Relaxed surfaces of Nb2TeBr3 (C2/m)

Miller indices refer to the conventional cell with roughly a = 12.1 Å, b = 7.0 Å, c = 9.2 Å, beta = 131.2°. A slab's termination, or an adsorbate's site, needn't be the most stable one. Unless it was free, the lattice is the bulk crystal's, which may come from another functional.

A (001) slab (24 Br, 16 Nb and 8 Te atoms), relaxed in r2SCAN+D4:
48
Lattice="7.3357 0 0 0 12.2842 0 0 0 26.3001" pbc="T T F"
Te 0 5.548 7.382
Te 3.668 11.691 7.382
Br 1.781 2.366 7.923
Br 5.555 2.366 7.923
Br 1.887 8.508 7.923
Br 5.449 8.508 7.923
Br 3.668 5.325 8.271
Br 0 11.467 8.271
Nb 0 3.836 9.486
Nb 3.668 9.978 9.486
Nb 2.246 0.295 9.589
Nb 5.09 0.295 9.589
Nb 1.422 6.437 9.589
Nb 5.913 6.437 9.589
Nb 3.668 2.893 9.69
Nb 0 9.035 9.69
Br 0 1.412 10.904
Br 3.668 7.554 10.904
Br 1.883 4.363 11.255
Br 5.452 4.363 11.255
Br 1.784 10.505 11.255
Br 5.551 10.505 11.255
Te 3.668 1.181 11.795
Te 0 7.323 11.795
Te 3.668 5.849 14.505
Te 0 11.991 14.505
Br 1.883 2.667 15.045
Br 5.452 2.667 15.045
Br 1.784 8.809 15.045
Br 5.551 8.809 15.045
Br 0 5.618 15.396
Br 3.668 11.76 15.396
Nb 3.668 4.136 16.61
Nb 0 10.278 16.61
Nb 1.422 0.592 16.711
Nb 5.913 0.592 16.711
Nb 2.246 6.734 16.711
Nb 5.09 6.734 16.711
Nb 0 3.193 16.814
Nb 3.668 9.335 16.814
Br 3.668 1.704 18.029
Br 0 7.846 18.029
Br 1.781 4.664 18.378
Br 5.555 4.664 18.378
Br 1.887 10.806 18.378
Br 5.449 10.806 18.378
Te 0 1.481 18.918
Te 3.668 7.623 18.918
